Relaxed structures from a DFT study of S at the coincidence interface of Rh(111) with Ti-terminated TiN(111)

They can include metastable forms and reference structures, such as a clean host or a free molecule. Learned potentials proposed many of the starting structures, and made any amorphous part.

A periodic cell (N39Rh95STi52), relaxed in r2SCAN with the first 42 atoms held:
187
Lattice="10.7495 0 0 -5.3747 9.3093 0 5.3747 -3.1031 22.6404" pbc="T T T"
N -0.007 6.211 18.443
N 8.236 -2.382 18.465
N 11.131 -1.672 18.489
N 14.062 -0.972 18.465
N 6.213 -0.243 18.474
N 9.096 0.505 18.489
N 11.999 1.18 18.489
N 4.157 1.887 18.52
N 7.029 2.67 18.52
N 9.928 3.368 18.465
N 2.043 4.051 18.474
N 4.915 4.766 18.52
N 7.847 5.515 18.474
Ti 10.742 0.004 19.644
Ti 12.8 -2.107 19.669
Ti 4.987 -1.451 19.657
Ti 7.885 -0.723 19.669
Ti 2.906 0.68 19.663
Ti 5.868 1.402 19.665
Ti 8.7 2.19 19.663
Ti 11.541 2.843 19.669
Ti 3.639 3.527 19.665
Ti 6.594 4.395 19.665
Ti 9.505 5.058 19.657
Ti 1.61 5.716 19.657
Ti 4.495 6.453 19.663
Rh 3.951 -0.752 21.787
Rh 6.628 -0.761 21.791
Rh 9.431 -0.79 21.755
Rh 12.085 -0.733 21.755
Rh 8.003 1.464 21.804
Rh 10.709 1.537 21.755
Rh 2.626 1.647 21.804
Rh 9.418 3.81 21.787
Rh 1.387 3.95 21.791
Rh 8.087 6.134 21.791
Rh -0.007 6.211 21.763
Rh 5.473 6.212 21.804
Rh 2.733 6.264 21.787
Rh 5.28 1.582 21.918
Rh 6.732 3.795 21.918
Rh 4.089 3.946 21.918
Rh -0.007 1.566 1.425
Rh 2.687 1.582 1.411
Rh 5.411 1.577 1.405
Rh 8.085 1.556 1.411
Rh -1.369 3.899 1.45
Rh 1.32 3.882 1.44
Rh 4.036 3.889 1.409
Rh 6.725 3.92 1.406
Rh 2.728 6.2 1.448
Rh 5.404 6.246 1.411
Rh -2.672 6.274 1.441
Rh 1.401 8.535 1.44
Rh 4.07 8.544 1.425
Rh -4.011 8.586 1.425
Rh -1.307 8.596 1.446
Rh 0.016 6.231 1.482
Rh 1.374 0.82 3.608
Rh 4.067 0.829 3.614
Rh 6.752 0.813 3.613
Rh 9.433 0.81 3.615
Rh 0.015 3.137 3.622
Rh 2.717 3.14 3.614
Rh 5.405 3.141 3.608
Rh 8.076 3.138 3.618
Rh -1.327 5.474 3.628
Rh 1.378 5.46 3.626
Rh 4.072 5.458 3.618
Rh 6.747 5.473 3.614
Rh -2.655 7.816 3.618
Rh 0.039 7.806 3.628
Rh 2.732 7.786 3.622
Rh 5.412 7.795 3.622
Rh 2.735 0.053 5.806
Rh 5.436 0.056 5.805
Rh 8.128 0.057 5.8
Rh 10.804 0.057 5.806
Rh 1.385 2.371 5.81
Rh 4.074 2.371 5.809
Rh 6.764 2.384 5.805
Rh 9.45 2.387 5.809
Rh 0.036 4.706 5.786
Rh 2.728 4.691 5.805
Rh 5.409 4.703 5.81
Rh 8.089 4.719 5.805
Rh -1.305 7.045 5.798
Rh 1.405 7.033 5.792
Rh 4.08 7.027 5.81
Rh 6.757 7.043 5.809
Rh 0.056 6.314 7.941
Rh 4.128 -0.688 7.992
Rh 6.836 -0.689 7.979
Rh 9.487 -0.72 8.001
Rh 12.164 -0.702 8.013
Rh 2.757 1.603 8.007
Rh 5.455 1.623 7.999
Rh 8.12 1.642 8.005
Rh 10.785 1.607 8.008
Rh 1.387 3.907 7.998
Rh 4.091 3.911 8.011
Rh 6.758 3.951 8.001
Rh 9.413 3.964 7.977
Rh 2.773 6.244 8.017
Rh 5.43 6.251 8.012
Rh 8.101 6.299 7.99
S 1.086 5.316 9.822
Rh -1.244 5.621 10.224
Rh 2.866 7.78 10.222
Rh 0.211 7.864 10.188
Rh 2.812 -1.386 10.277
Rh 4.167 0.843 10.281
Rh 9.491 0.82 10.302
Rh 1.382 0.869 10.308
Rh 6.877 0.863 10.275
Rh 2.713 3.133 10.284
Rh -0.026 3.194 10.273
Rh 5.444 3.162 10.307
Rh 8.106 3.267 10.278
Rh 4.099 5.443 10.251
Rh 6.792 5.567 10.28
Rh 5.501 7.837 10.306
Ti 1.662 5.743 12.144
Ti 4.853 -1.438 12.409
Ti 7.774 -0.696 12.387
Ti 10.724 -0.019 12.416
Ti 2.845 0.708 12.399
Ti 5.732 1.443 12.411
Ti 8.653 2.096 12.389
Ti 0.843 2.811 12.429
Ti 3.739 3.599 12.414
Ti 6.59 4.257 12.41
Ti 9.45 4.9 12.437
Ti 4.534 6.471 12.395
Ti 7.395 7.123 12.401
N 0.416 4.526 13.505
N 3.266 5.262 13.534
N 1.189 7.378 13.513
N 9.453 -1.182 13.559
N 12.375 -0.506 13.575
N 4.511 0.225 13.585
N 7.402 0.959 13.597
N 10.326 1.658 13.58
N 2.489 2.376 13.595
N 5.352 3.094 13.62
N 8.227 3.777 13.612
N 6.156 5.944 13.59
N 9.054 6.627 13.56
Ti 2.046 4.067 14.745
Ti -0.011 6.179 14.723
Ti 2.849 6.915 14.735
Ti 11.126 -1.685 14.793
Ti 3.28 -0.977 14.784
Ti 6.169 -0.241 14.773
Ti 9.07 0.477 14.787
Ti 11.981 1.175 14.8
Ti 4.116 1.895 14.789
Ti 7.004 2.621 14.79
Ti 9.904 3.32 14.783
Ti 4.936 4.766 14.79
Ti 7.819 5.475 14.788
N 12.79 -2.161 16.029
N 4.944 -1.446 16.011
N 7.832 -0.719 16.017
N 10.73 -0.005 16.031
N 2.883 0.702 16.038
N 5.772 1.424 16.046
N 8.67 2.149 16.039
N 11.572 2.863 16.02
N 3.7 3.576 16.038
N 6.587 4.293 16.048
N 9.497 5.007 16.015
N 1.634 5.726 16
N 4.51 6.443 16.024
Ti 6.597 -1.905 17.263
Ti 9.484 -1.188 17.264
Ti 12.39 -0.491 17.267
Ti 4.544 0.232 17.289
Ti 7.441 0.964 17.286
Ti 10.335 1.676 17.269
Ti 2.471 2.378 17.282
Ti 5.363 3.104 17.316
Ti 8.259 3.831 17.287
Ti 0.412 4.537 17.268
Ti 3.284 5.251 17.276
Ti 6.174 5.973 17.287
Ti 9.085 6.674 17.274

A slab (N39Rh96STi52, net moment 10.1 μB), relaxed in r2SCAN with the first 42 atoms held:
188
Lattice="10.7495 0 0 -5.3747 9.3093 0 0 0 33.36" pbc="T T F"
N -0.822 3.368 12.535
N 2.042 4.051 12.544
N -2.903 5.515 12.544
N -0.008 6.21 12.513
N 2.861 6.926 12.535
N -2.062 8.337 12.535
N 0.837 9.066 12.544
N 9.095 0.505 12.559
N 1.25 1.18 12.559
N 4.157 1.887 12.59
N 7.029 2.67 12.59
N 4.915 4.766 12.59
N 5.756 7.637 12.559
Ti 10.742 0.004 13.714
Ti 2.906 0.68 13.732
Ti 5.868 1.401 13.734
Ti 8.7 2.19 13.732
Ti 0.792 2.842 13.739
Ti 3.639 3.526 13.734
Ti 6.594 4.394 13.734
Ti -1.244 5.057 13.727
Ti 1.609 5.716 13.727
Ti 4.495 6.453 13.732
Ti -3.324 7.202 13.739
Ti -0.388 7.858 13.727
Ti 2.509 8.586 13.739
Rh -0.04 1.537 15.825
Rh -0.008 6.21 15.833
Rh 4.056 8.519 15.825
Rh -4.039 8.576 15.825
Rh 8.003 1.464 15.874
Rh 2.625 1.646 15.874
Rh -1.332 3.81 15.857
Rh 1.386 3.95 15.861
Rh -2.662 6.133 15.861
Rh 5.472 6.212 15.874
Rh 2.733 6.264 15.857
Rh 1.253 8.548 15.861
Rh -1.425 8.557 15.857
Rh 5.28 1.582 15.988
Rh 6.731 3.795 15.988
Rh 4.089 3.945 15.988
S -0.007 6.21 4.769
Ti 10.741 0.005 6.502
Ti 2.883 0.717 6.508
Ti 5.781 1.437 6.511
Ti 8.678 2.153 6.508
Ti 0.826 2.842 6.508
Ti 3.712 3.585 6.511
Ti 6.606 4.302 6.511
Ti -1.239 5.026 6.488
Ti 1.634 5.737 6.488
Ti 4.537 6.453 6.508
Ti -3.344 7.173 6.508
Ti -0.419 7.869 6.488
Ti 2.492 8.618 6.508
N 4.535 0.264 7.633
N 7.433 0.964 7.638
N -0.42 1.675 7.638
N 2.477 2.39 7.638
N 5.367 3.108 7.64
N 8.246 3.809 7.634
N 0.408 4.535 7.615
N 3.32 5.25 7.634
N 6.19 5.969 7.638
N -1.667 6.689 7.616
N 1.236 7.409 7.615
N 4.126 8.122 7.637
N -3.73 8.835 7.638
Ti 9.088 0.486 8.846
Ti 1.236 1.197 8.847
Ti -0.84 3.351 8.842
Ti 2.061 4.064 8.842
Ti -2.902 5.493 8.842
Ti -0.008 6.211 8.829
Ti 2.885 6.92 8.842
Ti 5.777 7.641 8.846
Ti -2.068 8.361 8.842
Ti 0.817 9.076 8.842
Ti 4.128 1.913 8.852
Ti 7.021 2.632 8.851
Ti 4.952 4.778 8.851
N 10.741 0.004 10.099
N 2.891 0.715 10.1
N 5.782 1.439 10.108
N 8.677 2.16 10.1
N 0.825 2.869 10.093
N 3.714 3.582 10.108
N 6.604 4.302 10.107
N -1.249 5.018 10.086
N 1.646 5.733 10.086
N 4.533 6.448 10.1
N -3.318 7.161 10.093
N -0.421 7.882 10.086
N 2.47 8.603 10.093
Ti -0.411 1.682 11.342
Ti 0.413 4.54 11.349
Ti -1.665 6.681 11.349
Ti 1.228 7.41 11.349
Ti 4.116 8.126 11.342
Ti -3.728 8.824 11.342
Ti 4.551 0.238 11.36
Ti 7.446 0.969 11.359
Ti 2.476 2.376 11.359
Ti 5.367 3.108 11.386
Ti 8.26 3.836 11.36
Ti 3.289 5.249 11.36
Ti 6.179 5.977 11.359
Rh 1.329 0.795 18.114
Rh 6.672 0.759 18.148
Rh 9.39 0.765 18.114
Rh 0.009 3.123 18.118
Rh 2.682 3.153 18.148
Rh -1.328 5.418 18.137
Rh 6.751 5.411 18.148
Rh 1.34 5.462 18.137
Rh -2.689 7.74 18.119
Rh -0.032 7.751 18.137
Rh 2.66 7.769 18.119
Rh 5.386 7.762 18.114
Rh 3.984 0.774 18.155
Rh 5.368 3.107 18.191
Rh 8.081 3.075 18.154
Rh 4.04 5.473 18.154
Rh 2.666 -0.001 20.32
Rh 5.35 0.003 20.331
Rh 8.053 0.006 20.318
Rh 10.744 0.004 20.309
Rh -1.338 2.32 20.32
Rh 1.341 2.333 20.318
Rh 4.017 2.335 20.34
Rh 6.713 2.322 20.34
Rh 8.067 4.643 20.332
Rh 0.005 4.656 20.322
Rh 2.689 4.675 20.331
Rh 5.377 4.664 20.34
Rh -1.357 6.979 20.323
Rh 1.335 6.996 20.322
Rh 4.029 7.002 20.32
Rh 6.712 6.982 20.318
Rh -0.002 1.553 22.525
Rh 2.679 1.552 22.529
Rh 5.369 1.553 22.532
Rh 8.063 1.553 22.528
Rh -1.343 3.88 22.524
Rh 1.341 3.883 22.523
Rh 4.026 3.885 22.532
Rh 6.718 3.882 22.532
Rh -2.691 6.209 22.523
Rh -0.004 6.21 22.519
Rh 2.684 6.215 22.524
Rh 5.371 6.215 22.529
Rh -4.038 8.537 22.525
Rh -1.352 8.535 22.524
Rh 1.339 8.538 22.523
Rh 4.028 8.54 22.525
Rh 1.337 0.779 24.709
Rh 4.023 0.779 24.706
Rh 6.713 0.779 24.705
Rh 9.401 0.78 24.709
Rh -0.004 3.106 24.705
Rh 2.681 3.107 24.705
Rh 5.369 3.107 24.707
Rh 8.058 3.106 24.705
Rh -1.349 5.433 24.703
Rh 1.338 5.436 24.703
Rh 4.025 5.437 24.705
Rh 6.713 5.435 24.705
Rh -2.695 7.76 24.705
Rh -0.008 7.761 24.703
Rh 2.681 7.764 24.705
Rh 5.368 7.763 24.709
Rh -0.002 0.004 26.864
Rh 2.686 0.002 26.861
Rh 5.372 0.003 26.858
Rh 8.06 0.006 26.861
Rh -1.344 2.332 26.861
Rh 1.344 2.331 26.861
Rh 4.03 2.33 26.86
Rh 6.717 2.332 26.86
Rh -2.688 4.658 26.858
Rh 0 4.659 26.857
Rh 2.686 4.659 26.859
Rh 5.372 4.658 26.86
Rh -1.345 6.985 26.857
Rh 1.341 6.987 26.857
Rh 4.028 6.987 26.861
Rh 6.716 6.984 26.861

A slab (N39Rh96STi52, net moment 10.6 μB), relaxed in r2SCAN with the first 42 atoms held:
188
Lattice="10.7495 0 0 -5.3747 9.3093 0 0 0 33.36" pbc="T T F"
N -0.822 3.368 12.535
N 2.042 4.051 12.544
N -2.903 5.515 12.544
N -0.008 6.21 12.513
N 2.861 6.926 12.535
N -2.062 8.337 12.535
N 0.837 9.066 12.544
N 9.095 0.505 12.559
N 1.25 1.18 12.559
N 4.157 1.887 12.59
N 7.029 2.67 12.59
N 4.915 4.766 12.59
N 5.756 7.637 12.559
Ti 10.742 0.004 13.714
Ti 2.906 0.68 13.732
Ti 5.868 1.401 13.734
Ti 8.7 2.19 13.732
Ti 0.792 2.842 13.739
Ti 3.639 3.526 13.734
Ti 6.594 4.394 13.734
Ti -1.244 5.057 13.727
Ti 1.609 5.716 13.727
Ti 4.495 6.453 13.732
Ti -3.324 7.202 13.739
Ti -0.388 7.858 13.727
Ti 2.509 8.586 13.739
Rh -0.04 1.537 15.825
Rh -0.008 6.21 15.833
Rh 4.056 8.519 15.825
Rh -4.039 8.576 15.825
Rh 8.003 1.464 15.874
Rh 2.625 1.646 15.874
Rh -1.332 3.81 15.857
Rh 1.386 3.95 15.861
Rh -2.662 6.133 15.861
Rh 5.472 6.212 15.874
Rh 2.733 6.264 15.857
Rh 1.253 8.548 15.861
Rh -1.425 8.557 15.857
Rh 5.28 1.582 15.988
Rh 6.731 3.795 15.988
Rh 4.089 3.945 15.988
S 4.124 8.119 4.749
Ti 2.882 0.717 6.506
Ti 5.785 1.436 6.51
Ti 8.668 2.172 6.508
Ti 0.815 2.856 6.504
Ti 3.712 3.59 6.51
Ti 6.598 4.31 6.51
Ti -1.249 5.015 6.502
Ti 1.633 5.72 6.507
Ti 4.534 6.468 6.48
Ti -3.298 7.16 6.506
Ti -0.411 7.885 6.504
Ti 2.491 8.594 6.479
Ti 5.352 9.3 6.476
N 4.541 0.245 7.633
N 7.438 0.97 7.63
N -0.427 1.678 7.627
N 2.476 2.388 7.632
N 5.365 3.108 7.636
N 8.256 3.826 7.632
N 0.407 4.535 7.627
N 3.292 5.255 7.63
N 6.196 5.976 7.63
N -1.66 6.689 7.628
N 1.235 7.398 7.627
N -3.725 8.828 7.627
N 4.125 8.121 7.69
Ti 9.084 0.498 8.846
Ti 1.23 1.19 8.835
Ti -0.837 3.35 8.842
Ti 2.057 4.054 8.842
Ti 4.948 4.783 8.845
Ti -2.903 5.496 8.842
Ti -0.01 6.209 8.837
Ti 2.877 6.914 8.846
Ti 5.792 7.639 8.845
Ti -2.068 8.36 8.842
Ti 0.83 9.076 8.836
Ti 4.13 1.913 8.851
Ti 7.017 2.637 8.851
N 10.742 0.004 10.095
N 2.889 0.716 10.097
N 5.783 1.44 10.105
N 8.676 2.16 10.099
N 0.824 2.863 10.093
N 3.715 3.581 10.105
N 6.601 4.303 10.106
N -1.249 5.017 10.091
N 1.645 5.731 10.089
N 4.534 6.449 10.097
N -3.319 7.162 10.094
N -0.419 7.883 10.088
N 2.472 8.604 10.092
Ti -0.409 1.68 11.344
Ti 4.117 8.126 11.34
Ti -3.728 8.826 11.344
Ti 4.552 0.238 11.36
Ti 7.445 0.971 11.361
Ti 2.477 2.374 11.359
Ti 5.366 3.108 11.386
Ti 8.261 3.835 11.36
Ti 0.413 4.54 11.351
Ti 3.29 5.248 11.361
Ti 6.176 5.975 11.36
Ti -1.666 6.681 11.351
Ti 1.228 7.412 11.352
Rh 1.329 0.796 18.114
Rh 6.672 0.759 18.148
Rh 9.39 0.765 18.114
Rh 0.009 3.123 18.119
Rh 2.682 3.153 18.148
Rh -1.328 5.418 18.137
Rh 6.751 5.411 18.148
Rh 1.34 5.462 18.137
Rh -2.689 7.74 18.119
Rh -0.032 7.752 18.137
Rh 2.659 7.769 18.119
Rh 5.386 7.762 18.114
Rh 3.984 0.775 18.155
Rh 5.368 3.108 18.191
Rh 8.081 3.075 18.154
Rh 4.04 5.473 18.155
Rh 2.666 0 20.321
Rh 5.35 0.003 20.332
Rh 8.053 0.007 20.318
Rh 10.743 0.005 20.309
Rh -1.338 2.321 20.32
Rh 1.341 2.333 20.318
Rh 4.016 2.336 20.34
Rh 6.713 2.322 20.34
Rh 8.067 4.644 20.332
Rh 0.004 4.656 20.323
Rh 2.689 4.676 20.331
Rh 5.376 4.664 20.34
Rh -1.357 6.979 20.323
Rh 1.335 6.997 20.323
Rh 4.029 7.002 20.32
Rh 6.712 6.983 20.318
Rh -0.002 1.554 22.526
Rh 2.679 1.553 22.529
Rh 5.369 1.554 22.532
Rh 8.063 1.553 22.529
Rh -1.343 3.881 22.524
Rh 1.341 3.884 22.523
Rh 4.026 3.886 22.532
Rh 6.717 3.883 22.532
Rh -2.691 6.21 22.523
Rh -0.004 6.211 22.52
Rh 2.683 6.216 22.524
Rh 5.371 6.216 22.529
Rh -4.038 8.537 22.526
Rh -1.352 8.536 22.525
Rh 1.339 8.538 22.523
Rh 4.028 8.541 22.526
Rh 1.337 0.779 24.71
Rh 4.023 0.779 24.706
Rh 6.712 0.78 24.705
Rh 9.401 0.78 24.71
Rh -0.004 3.107 24.706
Rh 2.681 3.108 24.705
Rh 5.369 3.108 24.707
Rh 8.058 3.106 24.706
Rh -1.349 5.434 24.703
Rh 1.338 5.436 24.703
Rh 4.025 5.437 24.706
Rh 6.713 5.436 24.706
Rh -2.695 7.761 24.706
Rh -0.008 7.762 24.704
Rh 2.681 7.764 24.706
Rh 5.368 7.764 24.71
Rh -0.002 0.005 26.864
Rh 2.686 0.003 26.862
Rh 5.372 0.004 26.859
Rh 8.059 0.006 26.862
Rh -1.344 2.333 26.862
Rh 1.344 2.332 26.862
Rh 4.03 2.33 26.861
Rh 6.717 2.332 26.861
Rh -2.689 4.659 26.859
Rh 0 4.659 26.858
Rh 2.685 4.66 26.859
Rh 5.372 4.659 26.861
Rh -1.346 6.985 26.858
Rh 1.341 6.987 26.858
Rh 4.028 6.987 26.862
Rh 6.715 6.985 26.862

A slab (N39Rh96STi52, net moment 8.5 μB), relaxed in r2SCAN with the first 42 atoms held:
188
Lattice="10.7495 0 0 -5.3747 9.3093 0 0 0 33.36" pbc="T T F"
N -0.822 3.368 12.535
N 2.042 4.051 12.544
N -2.903 5.515 12.544
N -0.008 6.21 12.513
N 2.861 6.926 12.535
N -2.062 8.337 12.535
N 0.837 9.066 12.544
N 9.095 0.505 12.559
N 1.25 1.18 12.559
N 4.157 1.887 12.59
N 7.029 2.67 12.59
N 4.915 4.766 12.59
N 5.756 7.637 12.559
Ti 10.742 0.004 13.714
Ti 2.906 0.68 13.732
Ti 5.868 1.401 13.734
Ti 8.7 2.19 13.732
Ti 0.792 2.842 13.739
Ti 3.639 3.526 13.734
Ti 6.594 4.394 13.734
Ti -1.244 5.057 13.727
Ti 1.609 5.716 13.727
Ti 4.495 6.453 13.732
Ti -3.324 7.202 13.739
Ti -0.388 7.858 13.727
Ti 2.509 8.586 13.739
Rh -0.04 1.537 15.825
Rh -0.008 6.21 15.833
Rh 4.056 8.519 15.825
Rh -4.039 8.576 15.825
Rh 8.003 1.464 15.874
Rh 2.625 1.646 15.874
Rh -1.332 3.81 15.857
Rh 1.386 3.95 15.861
Rh -2.662 6.133 15.861
Rh 5.472 6.212 15.874
Rh 2.733 6.264 15.857
Rh 1.253 8.548 15.861
Rh -1.425 8.557 15.857
Rh 5.28 1.582 15.988
Rh 6.731 3.795 15.988
Rh 4.089 3.945 15.988
Ti 10.741 0.004 6.501
Ti 2.886 0.721 6.504
Ti 5.779 1.437 6.508
Ti 8.673 2.152 6.504
Ti 0.819 2.868 6.503
Ti 3.713 3.585 6.508
Ti 6.606 4.3 6.508
Ti -1.249 5.015 6.503
Ti 1.647 5.734 6.503
Ti 4.54 6.449 6.504
Ti -3.317 7.165 6.503
Ti -0.423 7.882 6.504
Ti 2.472 8.599 6.503
N 4.541 0.244 7.634
N 7.434 0.962 7.633
N -0.42 1.676 7.63
N 2.475 2.389 7.633
N 5.367 3.107 7.637
N 8.26 3.824 7.634
N 0.407 4.538 7.63
N 3.3 5.255 7.633
N 6.191 5.971 7.633
N -1.663 6.688 7.63
N 1.233 7.405 7.63
N 4.125 8.121 7.63
N -3.729 8.834 7.63
Ti 9.088 0.484 8.842
Ti 1.235 1.196 8.842
Ti -0.837 3.347 8.843
Ti 2.059 4.058 8.843
Ti -2.905 5.497 8.843
Ti -0.008 6.21 8.838
Ti 2.886 6.924 8.843
Ti 5.778 7.642 8.842
Ti -2.073 8.36 8.843
Ti 0.823 9.077 8.843
Ti 4.13 1.913 8.851
Ti 7.02 2.633 8.851
Ti 4.952 4.776 8.851
N 10.742 0.004 10.096
N 2.889 0.716 10.098
N 5.783 1.44 10.106
N 8.677 2.158 10.098
N 0.825 2.866 10.093
N 3.715 3.581 10.106
N 6.603 4.301 10.106
N -1.249 5.017 10.089
N 1.646 5.733 10.089
N 4.534 6.449 10.098
N -3.321 7.162 10.093
N -0.421 7.882 10.089
N 2.472 8.604 10.093
Ti -0.411 1.68 11.343
Ti 4.117 8.126 11.343
Ti -3.729 8.825 11.343
Ti 4.551 0.237 11.361
Ti 7.446 0.971 11.36
Ti 2.477 2.375 11.36
Ti 5.367 3.107 11.387
Ti 8.26 3.836 11.36
Ti 0.413 4.539 11.352
Ti 3.289 5.249 11.361
Ti 6.177 5.977 11.36
Ti -1.665 6.681 11.352
Ti 1.229 7.411 11.352
Rh 1.328 0.795 18.114
Rh 6.672 0.758 18.148
Rh 9.39 0.765 18.114
Rh 0.008 3.122 18.119
Rh -1.328 5.419 18.136
Rh 6.75 5.41 18.148
Rh 1.341 5.462 18.136
Rh -2.689 7.74 18.118
Rh -0.034 7.751 18.135
Rh 2.659 7.769 18.119
Rh 5.386 7.762 18.114
Rh 3.984 0.775 18.154
Rh 5.369 3.107 18.194
Rh 8.082 3.075 18.154
Rh 2.682 3.152 18.152
Rh 4.04 5.474 18.158
Rh 5.351 0 20.331
Rh 8.053 0.006 20.32
Rh 10.742 0.005 20.311
Rh -1.338 2.319 20.323
Rh 1.338 2.33 20.317
Rh 4.016 2.331 20.343
Rh 6.717 2.32 20.339
Rh -2.681 4.642 20.331
Rh 0.001 4.655 20.322
Rh 2.686 4.676 20.333
Rh 5.378 4.665 20.343
Rh -1.358 6.978 20.322
Rh 1.333 6.998 20.322
Rh 4.028 7.006 20.319
Rh 6.712 6.984 20.318
Rh -2.711 9.306 20.32
Rh 0.001 1.555 22.528
Rh 2.682 1.554 22.522
Rh 5.365 1.555 22.525
Rh 8.058 1.555 22.532
Rh -1.344 3.88 22.528
Rh 1.344 3.886 22.516
Rh 4.026 3.885 22.538
Rh 6.713 3.884 22.526
Rh -2.694 6.208 22.522
Rh -0.003 6.209 22.519
Rh 2.683 6.211 22.517
Rh 5.37 6.211 22.522
Rh -4.039 8.537 22.53
Rh -1.352 8.537 22.523
Rh 1.339 8.538 22.527
Rh 4.027 8.536 22.529
Rh 1.326 0.778 24.717
Rh 4.022 0.777 24.705
Rh 6.723 0.778 24.714
Rh 9.401 0.779 24.697
Rh -0.011 3.097 24.712
Rh 2.672 3.103 24.7
Rh 5.375 3.103 24.702
Rh 8.063 3.097 24.714
Rh -1.35 5.43 24.698
Rh 1.336 5.436 24.702
Rh 4.024 5.444 24.7
Rh 6.713 5.437 24.704
Rh -2.699 7.762 24.7
Rh -0.006 7.762 24.698
Rh 2.685 7.772 24.713
Rh 5.362 7.773 24.718
Rh -1.347 6.984 26.85
Rh 5.362 0.002 26.858
Rh 1.375 2.349 26.854
Rh 4.029 2.33 26.853
Rh -1.345 2.389 26.95
Rh 6.684 2.351 26.852
Rh -2.693 4.668 26.859
Rh 0.002 4.669 26.858
Rh 2.685 4.658 26.851
Rh 5.37 4.658 26.853
Rh 4.027 6.949 26.853
Rh -4.027 6.977 26.862
Rh 1.333 6.978 26.857
Rh -2.679 9.307 26.862
Rh -5.329 9.285 26.951
Rh 2.636 9.286 26.951
S 9.404 0.783 28.511
